Relaxed surfaces of SiGe2O6 (C2/m)

Miller indices refer to the conventional cell with roughly a = 13.7 Å, b = 2.8 Å, c = 4.3 Å, beta = 92.0°. A slab's termination, or an adsorbate's site, needn't be the most stable one. Unless it was free, the lattice is the bulk crystal's, which may come from another functional.

A (100) slab (4 Ge, 12 O and 2 Si atoms), relaxed in r2SCAN+rVV10:
18
Lattice="2.8023 0 0 0 4.3705 0 0 0 26.6877" pbc="T T F"
O 0 0.822 6.891
Ge 1.401 1.32 7.886
O 0 2.391 8.691
O 1.401 0.045 9.216
Si 0 3.568 9.992
O 1.401 2.746 10.782
O 0 0.446 11.261
Ge 1.401 1.386 12.087
O 0 2.184 13.021
O 1.401 0.222 13.667
Ge 0 1.019 14.601
O 1.401 1.959 15.426
O 0 4.029 15.906
Si 1.401 3.208 16.695
O 0 2.36 17.472
O 1.401 0.014 17.997
Ge 0 1.085 18.801
O 1.401 1.584 19.796

A (001) slab (12 Ge, 36 O and 6 Si atoms), relaxed in r2SCAN+rVV10 with the first 18 atoms held:
54
Lattice="2.8023 0 0 0 13.4324 0 0 0 26.5388" pbc="T T F"
O 0 3.374 11.313
O 1.401 10.09 11.313
O 1.401 5.793 11.428
O 0 12.509 11.428
Ge 1.401 2.476 12.155
Ge 0 9.192 12.155
Ge 0 5.008 12.406
Ge 1.401 11.724 12.406
O 0 1.69 13.132
O 1.401 8.407 13.132
O 1.401 4.11 13.248
O 0 10.826 13.248
O 0 6.38 13.698
O 1.401 13.096 13.698
Si 0 0.512 14.462
Si 1.401 7.228 14.462
O 1.401 1.36 15.226
O 0 8.076 15.226
O 0 2.569 6.671
O 1.401 9.285 6.671
O 1.401 5.688 6.97
O 0 12.405 6.97
Ge 1.401 2.24 7.759
Ge 0 8.956 7.759
Ge 0 5.016 7.862
Ge 1.401 11.732 7.862
O 1.401 3.867 8.596
O 0 10.584 8.596
O 0 1.403 8.773
O 1.401 8.119 8.773
O 0 6.107 9.363
O 1.401 12.823 9.363
Si 0 0.258 10.109
Si 1.401 6.974 10.109
O 1.401 1.104 10.876
O 0 7.82 10.876
O 0.155 3.683 15.588
O 1.246 10.399 15.588
O 1.501 6.087 15.832
O 2.702 12.803 15.832
Ge 1.573 2.826 16.385
Ge 2.631 9.542 16.385
Ge 0.169 5.329 16.865
Ge 1.232 12.046 16.865
O 0.297 2.04 17.459
O 1.105 8.756 17.459
O 1.6 4.312 17.57
O 2.603 11.028 17.57
O 0.366 6.417 18.257
O 1.035 13.134 18.257
Si 0.594 1.124 18.831
Si 0.807 7.84 18.831
O 2.001 1.483 19.627
O 2.203 8.199 19.627

A (100) slab (6 Ge, 18 O and 3 Si atoms), relaxed in r2SCAN+rVV10 with the first 11 atoms held:
27
Lattice="2.8023 0 0 0 4.3705 0 0 0 33.3923" pbc="T T F"
O 0 2.19 13.033
O 1.401 0.215 13.655
Ge 0 1.003 14.6
O 1.401 1.933 15.442
O 0 4.004 15.894
Si 1.401 3.191 16.696
O 0 2.379 17.498
O 1.401 0.079 17.951
Ge 0 1.009 18.792
O 1.401 1.797 19.738
O 0 4.193 20.359
O 0 0.838 6.895
Ge 1.401 1.334 7.891
O 0 2.403 8.699
O 1.401 0.057 9.218
Si 0 3.583 9.997
O 1.401 2.765 10.791
O 0 0.466 11.26
Ge 1.401 1.401 12.09
Ge 1.401 0.611 21.302
O 0 1.546 22.133
O 1.401 3.618 22.602
Si 0 2.8 23.395
O 1.401 1.955 24.175
O 0 3.98 24.694
Ge 1.401 0.678 25.501
O 0 1.174 26.497
